Relaxed structures from a DFT study of these cases:
- Ge on Ga's site with added H near the interface of amorphous SiO2 on amorphous InGaZnO4
- Ge on Ga's site near the interface of amorphous SiO2 on amorphous InGaZnO4

They can include metastable forms and reference structures, such as a clean host or a free molecule. Learned potentials proposed many of the starting structures, and made any amorphous part.

A periodic cell (Ga19GeHIn20O150Si35Zn20, charge +2), relaxed in r2SCAN:
246
Lattice="11 0 0 0 11 0 0 0 26.3236" pbc="T T T"
Si 9.33 10.099 0.122
O 4.732 10.277 0.108
O 7.636 9.977 0.202
O 6.732 1.897 0.427
O 9.785 0.553 0.529
O 1.553 7.467 0.512
Zn 8.855 2.155 0.571
O 4.653 3.746 0.583
Zn 0.446 5.783 0.571
Ga 6.28 0.159 0.724
O 2.138 2.51 0.727
O 2.07 10.407 0.812
In 5.402 5.804 0.899
O 9.54 6.017 0.99
O 6.621 7.49 1.156
O 10.012 9.027 1.169
Zn 3.01 3.878 1.941
In 8.616 7.579 1.861
Ga 0.911 8.733 1.864
In 1.855 1.002 2.171
O 9.089 3.226 2.173
O 1.069 4.741 2.21
O 6.034 10.815 2.499
Zn 4.583 9.4 2.631
O 4.297 5.428 2.667
O 2.7 8.466 2.824
Ga 10.71 3.619 2.88
O 10.976 7.484 3.085
O 0.703 10.255 3.145
O 6.023 2.864 3.197
O 3.478 10.947 3.321
O 0.507 2.053 3.42
Zn 7.866 2.464 3.392
O 3.164 2.559 3.427
Zn 3.662 7.008 3.722
O 8.161 8.559 3.655
Ga 5.541 4.535 3.765
Zn 7.399 10.303 3.825
O 7.004 5.649 3.903
Zn 0.815 5.919 3.874
In 5.005 1.23 3.978
Ga 2.228 9.841 4.132
O 8.536 0.847 4.226
O 5.123 8.264 4.233
O 10.36 4.527 4.534
In 10.609 0.606 4.657
Zn 6.835 7.439 4.799
In 9.964 8.178 4.763
O 2.411 6.158 4.958
Ga 2.486 2.196 5.108
In 8.398 4.948 5.332
O 6.185 10.945 5.285
O 1.7 0.549 5.412
O 4.749 4.604 5.437
O 7.27 3.195 5.666
O 2.624 9.027 5.704
O 8.6 6.958 5.848
O 10.446 9.856 5.786
O 4.192 1.874 5.893
Zn 5.041 9.378 5.91
O 0.208 7.025 6.117
Ga 3.115 4.938 6.247
In 7.852 1.208 6.345
O 10.029 1.824 6.347
O 1.805 3.537 6.265
Zn 10.79 3.616 6.346
Ga 1.929 7.518 6.497
Ga 5.619 3.524 6.704
O 6.19 7.99 6.887
In 1.943 10.47 7.245
O 9.368 4.797 7.346
O 3.179 6.415 7.414
Ga 9.99 6.634 7.473
Ga 4.46 0.96 7.602
O 6.065 1.866 7.62
Zn 9.941 9.846 7.648
O 4.254 10.13 7.563
O 8.041 10.524 7.647
O 6.419 4.962 7.748
O 3.906 3.877 7.843
Zn 5.207 6.621 7.907
Ga 7.485 8.77 7.923
O 2.711 1.217 8.227
O 1.626 8.583 8.188
O 9.195 8.101 8.299
Zn 10.269 1.625 8.366
Ga 2.304 2.991 8.373
O 8.424 2.292 8.497
O 0.268 10.959 8.473
Ga 7.889 4.102 8.578
O 0.475 3.22 8.718
O 0.402 6.121 8.733
Ga 6.773 1.547 9.384
In 2.302 6.951 9.416
O 4.417 7.581 9.512
Ga 10.788 4.674 9.646
O 5.026 0.691 9.695
Zn 4.758 4.035 9.708
O 6.865 8.876 9.727
In 4.722 9.601 9.704
O 6.574 3.388 9.968
O 8.902 4.986 9.969
Zn 0.899 9.621 9.979
O 3.06 3.029 10.18
H 6.735 7.532 10.288
O 3.586 5.516 10.572
O 6.575 6.574 10.732
O 2.82 10.098 10.714
O 7.605 0.751 10.82
In 3.111 1.113 10.892
In 8.331 9.804 10.925
O 10.31 10.358 10.876
O 1.411 7.983 11.097
O 0.576 4.958 11.296
Ge 8.097 5.819 11.343
O 9.77 2.531 11.428
Ga 4.75 6.731 11.401
Zn 2.411 4.234 11.529
O 9.095 7.166 11.771
Ga 10.591 0.914 11.866
In 7.753 2.61 11.863
O 1.284 1.626 11.96
O 4.755 8.51 12.043
O 5.75 2.54 12.435
In 0.269 6.867 12.434
O 7.607 4.668 12.537
Zn 10.707 3.788 12.621
In 2.719 9.004 12.739
O 7.628 9.455 12.846
O 3.632 1.04 12.963
O 4.607 5.695 13.086
O 9.909 0.054 13.427
O 2.258 6.876 13.399
Si 5.1 1.475 13.529
O 2.474 4.162 13.451
Ga 5.778 9.169 13.535
O 5.969 0.104 13.634
O 10.305 5.45 13.649
Zn 8.59 7.936 13.625
O 10.492 8.409 13.689
O 1.386 10.258 13.754
Zn 7.92 0.168 13.939
Si 3.144 5.604 13.913
In 1.94 1.921 14
O 8.223 2.113 14.027
In 5.88 4.132 13.986
O 10.887 2.63 14.137
Si 10.861 9.916 14.158
O 6.657 7.718 14.377
O 4.09 9.213 14.501
O 4.986 2.43 14.803
Si 9.497 2.546 14.983
Si 9.813 5.446 15.195
O 8.693 6.647 15.355
O 9.135 4.027 15.536
O 6.444 5.244 15.517
O 3.482 5.609 15.487
Si 7.035 6.702 15.603
O 10.391 10.028 15.715
O 2.11 1.987 15.97
O 0.078 5.71 16.134
Si 4.074 9.67 16.084
O 9.743 1.548 16.22
O 5.406 10.572 16.248
O 7.91 10.783 16.379
O 2.761 10.494 16.501
Si 9.52 0.011 16.661
Si 3.616 5.094 17.036
O 6.684 7.363 17.023
Si 2.474 0.976 17.149
O 4.421 3.716 17.062
O 4.261 8.427 17.078
Si 6.527 0.171 17.224
O 6.32 1.766 17.384
O 2.113 4.943 17.626
Si 0.601 5.519 17.647
Si 5.3 7.475 17.875
O 3.793 1.396 18.012
Si 4.973 2.503 17.954
O 4.492 6.088 17.97
O 1.253 0.893 18.201
O 9.892 10.763 18.195
O 0.589 7.005 18.287
O 10.601 4.55 18.476
O 6.521 10.496 18.69
Si 10.91 0.709 19.057
O 10.077 2.078 19.27
O 5.786 8.058 19.31
O 5.371 3.072 19.422
O 2.626 8.1 19.599
Si 1.176 7.386 19.732
Si 10.349 3.586 19.755
Si 5.907 9.588 19.884
O 4.377 9.954 20.286
O 3.139 4.013 20.405
O 0.268 0.041 20.47
O 0.191 8.407 20.505
O 1.356 6.027 20.576
O 0.67 3.512 20.669
Si 4.716 3.849 20.666
O 9.126 4.134 20.691
O 5.282 5.36 20.866
Si 3.359 8.835 20.852
Si 1.794 4.567 21.082
O 6.752 9.766 21.241
Si 0.633 9.736 21.336
O 4.078 7.672 21.744
O 2.213 9.61 21.689
O 4.957 3.016 22.031
Si 5.033 6.408 22.073
Si 8.832 3.978 22.275
O 6.499 6.963 22.432
O 7.54 3.058 22.533
O 1.95 4.682 22.681
O 10.863 9.819 22.733
O 6.091 0.837 22.842
Si 6.775 10.373 22.764
O 8.921 8.051 22.875
Si 6.114 2.433 22.988
O 10.169 3.422 22.994
O 8.562 5.416 23.049
O 8.355 10.619 23.083
Si 7.871 6.893 23.235
O 4.39 5.567 23.336
Si 9.459 9.496 23.415
O 6.104 9.392 23.843
Si 2.94 5.045 23.887
O 5.781 2.864 24.524
Si 10.578 3.423 24.563
O 2.361 6.327 24.715
O 0.744 2.332 24.811
O 2.982 3.688 24.798
O 7.584 6.931 24.848
O 9.715 9.479 25.005
O 2.828 9.075 25.075
O 2.996 0.911 25.153
O 10.91 4.908 25.179
O 9.136 3.152 25.306
Si 2.248 2.362 25.425
In 8.712 5.255 25.609
In 6.187 8.454 25.623
Si 2.748 7.557 25.693
Si 3.138 10.456 25.903
Si 5.954 3.207 26.09
O 4.305 7.276 26.174
O 6.885 4.546 26.317

A periodic cell (Ga19GeHIn20O150Si35Zn20, charge +2), relaxed in r2SCAN:
246
Lattice="11 0 0 0 11 0 0 0 26.3236" pbc="T T T"
O 6.885 4.55 0.013
Si 9.33 10.097 0.124
O 4.729 10.284 0.115
O 7.635 9.981 0.194
O 6.727 1.9 0.427
O 9.784 0.556 0.515
O 1.554 7.471 0.521
Zn 8.848 2.156 0.584
O 4.646 3.755 0.584
Zn 0.447 5.787 0.578
Ga 6.282 0.161 0.726
O 2.135 2.511 0.729
O 2.065 10.411 0.816
In 5.406 5.815 0.905
O 9.542 6.021 1.007
O 6.635 7.495 1.165
O 10.008 9.034 1.183
Zn 3.017 3.883 1.939
In 8.626 7.581 1.894
Ga 0.918 8.74 1.874
In 1.861 1.007 2.179
O 9.09 3.208 2.193
O 1.073 4.739 2.21
O 6.051 10.814 2.501
Zn 4.595 9.403 2.638
O 4.311 5.437 2.672
O 2.706 8.47 2.829
Ga 10.714 3.615 2.884
O 10.979 7.49 3.098
O 6.04 2.874 3.193
O 0.715 10.263 3.151
O 3.489 10.951 3.312
O 0.521 2.059 3.442
Zn 7.881 2.455 3.441
O 3.178 2.565 3.423
Zn 3.676 7.016 3.73
O 8.18 8.552 3.7
Ga 5.557 4.543 3.766
Zn 7.394 10.291 3.848
O 7.015 5.667 3.933
Zn 0.827 5.92 3.87
In 5.014 1.239 3.969
Ga 2.244 9.847 4.14
O 8.563 0.817 4.242
O 5.137 8.269 4.235
O 10.359 4.539 4.527
In 10.635 0.586 4.675
In 9.989 8.175 4.796
Zn 6.838 7.448 4.852
O 2.42 6.165 4.957
Ga 2.5 2.219 5.106
In 8.4 4.954 5.349
O 6.167 10.952 5.281
O 1.743 0.559 5.407
O 4.754 4.608 5.429
O 7.289 3.169 5.645
O 2.658 9.024 5.705
O 10.623 9.814 5.816
O 4.216 1.915 5.894
O 8.627 6.968 5.909
Zn 5.036 9.375 5.921
O 0.222 6.996 6.146
O 10.066 1.82 6.346
O 1.82 3.552 6.269
Zn 10.812 3.613 6.314
Ga 3.132 4.955 6.255
In 7.869 1.195 6.352
Ga 1.942 7.52 6.495
Ga 5.61 3.496 6.679
O 6.199 7.976 6.895
In 1.938 10.467 7.236
O 9.388 4.76 7.324
O 3.182 6.42 7.424
O 8.163 10.427 7.449
Ga 9.987 6.608 7.488
Ga 4.447 0.975 7.598
O 6.072 1.844 7.623
O 4.246 10.148 7.564
O 6.454 4.929 7.692
Zn 10.005 9.766 7.658
O 3.923 3.887 7.858
Ga 7.493 8.77 7.937
Zn 5.271 6.612 7.98
O 2.7 1.23 8.215
O 1.607 8.582 8.185
Zn 10.287 1.608 8.351
Ga 2.32 3.005 8.387
O 9.188 8.037 8.43
O 8.416 2.227 8.48
Ga 7.9 4.044 8.519
O 0.279 10.944 8.498
O 0.49 3.201 8.745
O 0.368 6.121 8.79
Ga 6.72 1.57 9.414
In 2.298 6.962 9.41
O 4.394 7.611 9.504
O 6.833 9.16 9.632
O 4.985 0.738 9.71
Zn 4.768 4.092 9.727
Ga 10.792 4.637 9.67
In 4.739 9.625 9.686
O 8.897 4.875 9.932
O 6.578 3.393 9.967
Zn 0.9 9.647 9.998
O 3.068 3.047 10.196
H 9.304 7.36 10.422
O 3.543 5.555 10.584
O 6.44 6.266 10.582
O 2.826 10.103 10.729
O 7.565 0.813 10.867
In 3.117 1.126 10.901
In 8.261 9.88 10.921
O 10.27 10.362 10.883
O 1.389 7.994 11.104
Ge 7.933 5.71 11.196
O 0.559 4.957 11.333
Ga 4.815 6.752 11.32
O 9.778 2.539 11.432
O 9.11 7.11 11.358
Zn 2.411 4.257 11.533
Ga 10.596 0.921 11.855
In 7.764 2.642 11.877
O 1.29 1.61 11.979
O 4.784 8.504 12.05
O 5.76 2.583 12.453
In 0.338 6.849 12.47
Zn 10.63 3.832 12.635
O 7.726 4.701 12.591
In 2.749 9.004 12.713
O 7.63 9.422 12.855
O 3.64 1.077 12.979
O 4.623 5.71 13.095
O 9.91 0.074 13.427
O 2.273 6.894 13.43
Si 5.112 1.5 13.539
O 2.482 4.188 13.461
Ga 5.773 9.176 13.538
O 5.983 0.121 13.614
O 10.227 5.534 13.647
O 10.416 8.406 13.603
O 1.372 10.179 13.742
Zn 7.92 0.195 13.928
Si 3.177 5.623 13.923
Zn 8.564 8.055 13.864
In 1.96 2.016 13.994
O 8.236 2.13 14.035
In 5.883 4.16 13.984
O 10.894 2.692 14.144
Si 10.843 9.901 14.121
O 6.667 7.767 14.48
O 4.098 9.229 14.5
O 5.012 2.446 14.82
Si 9.509 2.56 14.989
Si 9.798 5.464 15.216
O 6.447 5.244 15.536
O 3.491 5.62 15.503
O 8.686 6.665 15.45
O 9.135 4.037 15.552
Si 7.02 6.7 15.679
O 10.332 9.97 15.675
O 2.114 2.004 15.967
O 0.089 5.71 16.124
Si 4.079 9.686 16.083
O 9.774 1.526 16.193
O 5.407 10.594 16.246
O 7.906 10.79 16.39
O 2.764 10.508 16.497
Si 9.521 10.995 16.643
Si 3.608 5.097 17.049
Si 2.483 0.992 17.143
O 4.438 3.735 17.077
O 6.67 7.332 17.106
O 4.27 8.443 17.078
Si 6.524 0.181 17.235
O 6.331 1.776 17.401
O 2.102 4.917 17.621
Si 0.601 5.516 17.646
Si 5.266 7.484 17.918
O 3.802 1.408 18.006
Si 4.982 2.516 17.965
O 4.442 6.107 18.004
O 1.265 0.909 18.198
O 9.92 10.752 18.169
O 0.606 7.006 18.277
O 10.587 4.559 18.472
O 6.504 10.495 18.696
Si 10.919 0.711 19.044
O 10.079 2.078 19.251
O 5.374 3.079 19.435
O 5.744 8.075 19.35
O 2.626 8.119 19.604
Si 10.341 3.585 19.749
Si 1.182 7.391 19.728
Si 5.888 9.609 19.907
O 4.361 9.982 20.317
O 3.131 3.999 20.41
O 0.264 0.039 20.456
O 0.186 8.404 20.498
O 1.367 6.029 20.565
O 0.661 3.519 20.665
Si 4.709 3.853 20.677
O 9.116 4.121 20.688
O 5.26 5.37 20.869
Si 3.348 8.849 20.869
Si 1.79 4.567 21.083
Si 0.617 9.736 21.332
O 6.745 9.789 21.254
O 2.193 9.613 21.701
O 4.064 7.683 21.758
O 4.953 3.024 22.041
Si 5.02 6.417 22.08
Si 8.826 3.977 22.275
O 6.488 6.969 22.433
O 7.536 3.054 22.535
O 1.943 4.693 22.681
O 10.838 9.827 22.722
Si 6.762 10.38 22.785
O 6.077 0.844 22.866
O 8.906 8.055 22.877
Si 6.109 2.441 23.001
O 10.162 3.426 22.999
O 8.555 5.42 23.033
O 8.34 10.622 23.113
Si 7.861 6.891 23.235
O 4.381 5.572 23.341
Si 9.446 9.496 23.424
O 6.086 9.389 23.85
Si 2.932 5.048 23.892
O 5.78 2.885 24.532
Si 10.569 3.429 24.57
O 2.357 6.329 24.725
O 0.735 2.338 24.816
O 2.974 3.688 24.797
O 7.577 6.924 24.847
O 9.72 9.466 25.011
O 2.827 9.077 25.08
O 2.989 0.913 25.154
O 10.903 4.916 25.182
O 9.129 3.159 25.317
Si 2.241 2.363 25.428
In 8.71 5.263 25.627
In 6.192 8.457 25.633
Si 2.749 7.561 25.701
Si 3.136 10.459 25.909
Si 5.952 3.214 26.101
O 4.308 7.282 26.18

A periodic cell (Ga19GeHIn20O150Si35Zn20, charge +2), relaxed in r2SCAN:
246
Lattice="11 0 0 0 11 0 0 0 26.3236" pbc="T T T"
Si 9.331 10.093 0.121
O 4.741 10.283 0.11
O 7.638 9.98 0.21
O 6.738 1.899 0.407
O 9.793 0.555 0.487
O 1.568 7.473 0.515
Zn 8.861 2.154 0.556
O 4.66 3.748 0.575
Zn 0.461 5.793 0.575
Ga 6.284 0.166 0.729
O 2.155 2.511 0.735
O 2.078 10.412 0.815
In 5.418 5.803 0.908
O 9.556 6.023 1.001
O 6.65 7.479 1.157
O 10.02 9.039 1.179
In 8.639 7.582 1.888
Ga 0.927 8.745 1.87
Zn 3.022 3.886 1.953
In 1.868 1.008 2.183
O 9.097 3.228 2.155
O 1.084 4.747 2.204
O 6.045 10.832 2.504
Zn 4.596 9.418 2.647
O 4.313 5.43 2.672
O 2.71 8.477 2.829
Ga 10.719 3.624 2.864
O 10.983 7.494 3.086
O 0.721 10.27 3.148
O 6.04 2.874 3.202
O 3.487 10.963 3.328
O 0.507 2.057 3.407
Zn 7.881 2.454 3.375
O 3.18 2.579 3.453
Zn 3.681 7.019 3.724
O 8.177 8.573 3.675
Ga 5.559 4.544 3.778
Zn 7.398 10.31 3.845
O 7.019 5.664 3.904
Zn 0.828 5.928 3.874
In 5.013 1.248 3.992
Ga 2.24 9.85 4.141
O 8.554 0.85 4.229
O 5.139 8.275 4.229
O 10.372 4.535 4.512
In 10.631 0.617 4.67
Zn 6.844 7.45 4.828
In 9.983 8.189 4.776
O 2.426 6.171 4.952
Ga 2.52 2.23 5.142
In 8.415 4.951 5.322
O 6.172 10.96 5.285
O 1.733 0.585 5.428
O 4.771 4.626 5.45
O 7.274 3.206 5.676
O 2.661 9.041 5.707
O 10.578 9.845 5.781
O 4.227 1.919 5.933
O 8.619 6.96 5.851
Zn 5.031 9.386 5.921
O 0.223 7.016 6.117
In 7.86 1.234 6.343
O 10.05 1.853 6.342
O 1.83 3.571 6.292
Zn 10.817 3.641 6.325
Ga 3.143 4.979 6.26
Ga 1.936 7.537 6.495
Ga 5.62 3.523 6.719
O 6.203 7.997 6.875
O 9.392 4.787 7.316
In 1.97 10.491 7.252
O 3.196 6.451 7.414
Ga 9.993 6.635 7.473
O 8.137 10.51 7.495
Zn 9.994 9.827 7.628
O 4.245 10.17 7.569
Ga 4.48 0.994 7.653
O 6.098 1.879 7.664
O 6.432 4.933 7.788
O 3.93 3.914 7.875
Ga 7.496 8.812 7.903
Zn 5.283 6.648 7.989
O 1.609 8.601 8.178
O 2.718 1.257 8.275
Zn 10.293 1.636 8.345
O 9.198 8.105 8.3
Ga 2.326 3.047 8.395
O 8.443 2.278 8.534
O 0.289 10.976 8.477
Ga 7.916 4.083 8.573
O 0.417 6.135 8.738
O 0.495 3.224 8.755
In 2.319 6.981 9.406
Ga 6.782 1.563 9.455
O 4.407 7.622 9.507
O 6.831 9.124 9.614
O 5.012 0.738 9.715
Zn 4.811 4.115 9.738
Ga 10.809 4.689 9.65
In 4.751 9.63 9.706
O 8.928 5.033 9.894
Zn 0.858 9.613 9.958
O 6.601 3.372 10.07
O 3.072 3.078 10.215
O 3.569 5.572 10.579
O 6.43 6.211 10.638
O 2.792 10.089 10.684
In 3.032 1.121 10.787
O 10.242 10.341 10.84
O 7.576 0.786 10.939
In 8.263 9.784 10.916
Ge 8.035 5.94 11.143
O 1.38 7.991 11.099
O 0.571 4.969 11.317
Ga 4.819 6.759 11.351
O 9.714 2.565 11.485
Zn 2.47 4.293 11.564
O 9.032 7.249 11.7
Ga 10.484 0.91 11.795
O 1.211 1.563 11.941
In 7.685 2.66 11.974
O 4.764 8.527 12.038
In 0.216 6.863 12.401
O 7.891 4.796 12.534
Zn 10.902 3.685 12.623
O 5.713 2.66 12.694
In 2.714 9.028 12.679
O 3.606 0.937 12.843
O 7.598 9.46 12.867
H 8.707 4.957 13.082
O 4.53 5.786 13.136
O 9.894 0.039 13.409
Si 5.003 1.413 13.538
O 2.4 4.304 13.47
O 2.148 7.016 13.494
Ga 5.765 9.159 13.535
O 5.949 0.108 13.647
O 10.204 5.417 13.636
Zn 8.551 7.933 13.61
O 10.457 8.392 13.677
O 1.359 10.262 13.797
Zn 7.905 0.183 13.895
Si 3.056 5.74 13.911
In 1.833 1.512 14.004
O 8.239 2.101 14.079
O 10.914 2.583 14.165
Si 10.811 9.896 14.155
In 5.291 4.058 14.364
O 6.652 7.696 14.389
O 4.075 9.23 14.492
O 4.615 2.195 14.885
Si 9.527 2.521 15.012
Si 9.822 5.434 15.228
O 6.566 5.141 15.38
O 8.7 6.629 15.389
O 3.511 5.618 15.488
O 9.195 4.002 15.589
Si 7.034 6.635 15.571
O 10.357 10 15.714
O 1.965 1.88 15.954
O 0.117 5.723 16.115
Si 4.074 9.645 16.084
O 9.759 1.52 16.251
O 5.41 10.53 16.279
O 7.904 10.772 16.417
O 2.769 10.461 16.536
Si 9.512 10.987 16.682
O 4.472 3.762 16.972
O 6.646 7.226 17.012
O 4.256 8.368 17.037
Si 3.591 5.111 17.055
Si 6.522 0.172 17.234
Si 2.438 0.945 17.157
O 6.296 1.774 17.334
O 2.099 4.893 17.62
Si 0.595 5.506 17.645
Si 4.962 2.525 17.908
Si 5.287 7.447 17.874
O 3.755 1.46 17.967
O 4.44 6.08 18.026
O 9.902 10.729 18.21
O 1.273 0.84 18.267
O 0.606 6.99 18.282
O 10.586 4.542 18.46
O 6.511 10.55 18.722
Si 10.902 0.683 19.083
O 10.08 2.065 19.259
O 5.801 8.081 19.274
O 5.349 3.117 19.363
O 2.627 8.096 19.594
Si 10.348 3.573 19.745
Si 1.179 7.38 19.733
Si 5.905 9.599 19.886
O 4.37 9.952 20.277
O 3.141 4.014 20.415
O 0.224 0.034 20.512
O 0.191 8.401 20.499
O 0.676 3.507 20.649
Si 4.723 3.857 20.649
O 1.357 6.021 20.575
O 9.13 4.12 20.685
Si 3.356 8.833 20.849
O 5.288 5.366 20.85
Si 1.791 4.561 21.088
O 6.744 9.753 21.246
Si 0.625 9.721 21.351
O 4.082 7.671 21.733
O 2.21 9.607 21.683
O 4.995 3.001 21.989
Si 5.033 6.405 22.067
Si 8.845 3.97 22.274
O 6.495 6.957 22.434
O 7.564 3.034 22.531
O 1.937 4.678 22.686
O 6.1 0.827 22.846
O 10.876 9.778 22.759
Si 6.784 10.363 22.77
O 8.917 8.037 22.86
Si 6.131 2.425 22.98
O 10.19 3.429 22.989
O 8.56 5.407 23.03
O 8.368 10.605 23.071
Si 7.871 6.88 23.232
O 4.383 5.552 23.314
Si 9.457 9.472 23.42
Si 2.936 5.044 23.888
O 6.12 9.383 23.85
O 5.782 2.874 24.507
Si 10.588 3.434 24.563
O 2.374 6.334 24.712
O 0.75 2.341 24.821
O 2.986 3.689 24.797
O 7.592 6.921 24.843
O 9.693 9.441 25.01
O 2.842 9.078 25.077
O 3.001 0.914 25.154
O 10.919 4.919 25.178
O 9.142 3.164 25.297
Si 2.256 2.364 25.434
In 8.723 5.262 25.627
In 6.206 8.452 25.636
Si 2.764 7.561 25.697
Si 3.147 10.46 25.908
Si 5.958 3.211 26.078
O 4.321 7.275 26.175
O 6.89 4.548 26.306

A periodic cell (Ga19GeHIn20O150Si35Zn20, charge +2), relaxed in r2SCAN:
246
Lattice="11 0 0 0 11 0 0 0 26.3236" pbc="T T T"
Si 9.33 10.105 0.124
O 4.74 10.296 0.097
O 7.636 9.99 0.195
O 6.74 1.917 0.415
O 9.786 0.564 0.511
O 1.557 7.487 0.512
Zn 8.865 2.168 0.575
O 4.66 3.763 0.592
Zn 0.457 5.801 0.576
Ga 6.286 0.18 0.709
O 2.164 2.519 0.739
O 2.082 10.423 0.811
In 5.41 5.821 0.904
O 9.55 6.036 0.993
O 6.628 7.506 1.165
O 10.012 9.044 1.181
In 8.624 7.586 1.877
Ga 0.924 8.748 1.867
Zn 3.029 3.891 1.958
In 1.88 1.014 2.181
O 9.102 3.257 2.162
O 1.091 4.756 2.205
O 6.048 10.833 2.482
Zn 4.608 9.411 2.628
O 4.322 5.439 2.679
O 2.727 8.476 2.817
Ga 10.726 3.636 2.872
O 0.005 7.499 3.091
O 0.736 10.271 3.143
O 6.048 2.881 3.194
O 3.501 10.962 3.32
O 0.508 2.06 3.389
Zn 7.892 2.477 3.38
O 3.19 2.579 3.459
Zn 3.694 7.025 3.727
O 8.188 8.559 3.675
Ga 5.573 4.551 3.775
Zn 7.415 10.297 3.788
O 7.037 5.661 3.921
Zn 0.849 5.931 3.871
In 5.027 1.247 3.969
Ga 2.258 9.843 4.127
O 8.572 0.837 4.177
O 5.154 8.278 4.223
O 10.385 4.548 4.526
In 10.647 0.615 4.644
Zn 6.857 7.446 4.834
In 9.996 8.176 4.781
O 2.444 6.169 4.956
Ga 2.556 2.225 5.157
O 6.2 10.948 5.249
O 1.745 0.59 5.422
In 8.422 4.953 5.356
O 4.794 4.618 5.451
O 7.307 3.182 5.655
O 2.673 9.037 5.695
O 10.566 9.854 5.766
O 4.276 1.915 5.929
O 8.637 6.961 5.867
Zn 5.054 9.382 5.909
O 0.238 7.017 6.139
In 7.852 1.175 6.26
O 10.031 1.875 6.301
O 1.852 3.568 6.292
Zn 10.839 3.665 6.327
Ga 3.168 4.968 6.262
Ga 1.961 7.528 6.487
Ga 5.661 3.514 6.71
O 6.225 7.997 6.869
In 2.015 10.489 7.237
O 9.405 4.794 7.356
O 3.209 6.433 7.415
Ga 10.012 6.64 7.501
O 8.157 10.525 7.498
O 6.186 1.847 7.64
Zn 10.015 9.824 7.621
O 4.28 10.175 7.55
Ga 4.52 1.002 7.656
O 6.488 4.936 7.746
O 3.97 3.887 7.875
Ga 7.514 8.819 7.898
Zn 5.328 6.635 7.994
O 2.747 1.256 8.239
Zn 10.372 1.626 8.234
O 1.647 8.6 8.169
O 9.216 8.122 8.305
Ga 2.353 3.033 8.413
O 0.325 10.967 8.456
Ga 7.942 4.098 8.619
O 8.581 2.305 8.714
O 0.522 3.239 8.757
O 0.403 6.14 8.787
Ga 6.813 1.533 9.436
In 2.331 6.971 9.393
O 4.425 7.625 9.485
O 6.833 9.142 9.595
O 5.028 0.746 9.686
Zn 4.833 4.099 9.735
Ga 10.814 4.681 9.706
In 4.758 9.632 9.692
Zn 0.901 9.618 9.93
O 6.612 3.357 9.994
O 8.933 4.942 10.026
O 3.098 3.055 10.224
H 9.405 2.296 10.306
O 3.601 5.57 10.532
O 6.46 6.216 10.628
O 2.837 10.104 10.708
O 10.254 10.268 10.825
O 7.588 0.753 10.923
In 3.125 1.126 10.876
In 8.262 9.74 10.925
O 1.393 8.01 11.066
O 9.715 2.412 11.241
O 0.6 4.966 11.348
Ge 7.975 5.766 11.331
Ga 4.849 6.771 11.307
Zn 2.518 4.324 11.524
Ga 10.559 0.807 11.799
O 8.974 7.134 11.773
O 1.245 1.471 11.932
In 7.668 2.633 11.945
O 4.77 8.521 12.03
In 0.175 6.925 12.34
O 5.63 2.555 12.421
O 7.629 4.636 12.637
In 2.721 8.991 12.683
O 7.589 9.443 12.87
O 3.592 0.977 12.977
Zn 0.329 4.011 13.043
O 4.523 5.742 13.09
O 9.876 0.032 13.391
O 2.324 4.336 13.444
O 2.181 7.007 13.425
Si 5.042 1.483 13.545
Ga 5.739 9.177 13.537
O 5.928 0.118 13.638
Zn 8.5 7.872 13.607
O 10.343 5.548 13.701
O 10.408 8.393 13.665
O 1.321 10.219 13.802
Zn 7.871 0.148 13.903
Si 3.073 5.736 13.92
In 1.773 1.389 14.013
O 8.189 2.08 14
O 10.838 2.511 14.025
In 5.768 4.181 13.971
Si 10.766 9.875 14.157
O 6.584 7.712 14.399
O 4.045 9.237 14.493
O 4.969 2.441 14.815
Si 9.471 2.531 14.922
Si 9.778 5.484 15.213
O 8.627 6.644 15.367
O 9.162 4.018 15.471
O 6.387 5.235 15.532
O 3.409 5.694 15.499
Si 6.969 6.696 15.62
O 10.303 10.011 15.707
O 2.046 1.944 15.9
Si 4.035 9.679 16.08
O 9.724 1.543 16.169
O 0.011 5.745 16.189
O 5.354 10.594 16.256
O 7.856 10.81 16.395
O 2.715 10.5 16.494
Si 9.463 0.025 16.657
O 4.363 3.757 17.031
Si 3.559 5.136 17.032
O 6.637 7.36 17.044
Si 2.429 0.991 17.132
O 4.221 8.44 17.076
Si 6.472 0.203 17.229
O 6.27 1.798 17.371
O 2.064 4.954 17.635
Si 0.558 5.541 17.686
Si 4.924 2.548 17.924
Si 5.252 7.493 17.89
O 3.742 1.44 17.978
O 4.432 6.112 17.989
O 1.212 0.927 18.186
O 9.86 10.787 18.184
O 0.564 7.025 18.326
O 10.562 4.568 18.509
O 6.468 10.535 18.699
Si 10.879 0.725 19.054
O 10.045 2.091 19.284
O 5.742 8.091 19.316
O 5.328 3.114 19.391
O 2.605 8.115 19.632
Si 10.322 3.594 19.781
Si 1.157 7.398 19.77
Si 5.872 9.619 19.894
O 4.345 9.984 20.31
O 3.113 4.019 20.422
O 0.256 0.045 20.454
O 0.17 8.415 20.543
O 1.335 6.033 20.604
O 0.648 3.515 20.685
Si 4.696 3.873 20.658
O 9.102 4.142 20.717
O 5.25 5.389 20.855
Si 3.338 8.857 20.881
Si 1.772 4.57 21.104
O 6.731 9.789 21.242
Si 0.613 9.757 21.35
O 2.19 9.632 21.715
O 4.069 7.699 21.768
O 4.968 3.034 22.012
Si 5.021 6.426 22.076
Si 8.825 3.986 22.303
O 6.494 6.964 22.43
O 7.54 3.057 22.562
O 1.934 4.683 22.701
O 10.834 9.864 22.739
Si 6.75 10.384 22.772
O 6.067 0.848 22.852
O 8.911 8.064 22.871
Si 6.102 2.445 22.993
O 10.171 3.437 23.007
O 8.556 5.427 23.07
O 8.328 10.627 23.103
Si 7.862 6.906 23.241
O 4.381 5.575 23.332
Si 9.439 9.509 23.423
O 6.079 9.393 23.84
Si 2.935 5.058 23.896
O 5.758 2.882 24.524
Si 10.585 3.443 24.576
O 2.362 6.347 24.716
O 0.749 2.353 24.83
O 2.986 3.707 24.812
O 7.579 6.953 24.852
O 9.709 9.471 25.009
O 3 0.928 25.149
O 2.834 9.09 25.071
O 10.918 4.93 25.183
O 9.142 3.175 25.316
Si 2.257 2.378 25.437
In 8.717 5.277 25.615
In 6.186 8.471 25.631
Si 2.754 7.576 25.694
Si 3.145 10.472 25.899
Si 5.954 3.227 26.087
O 4.309 7.291 26.178
O 6.884 4.568 26.303
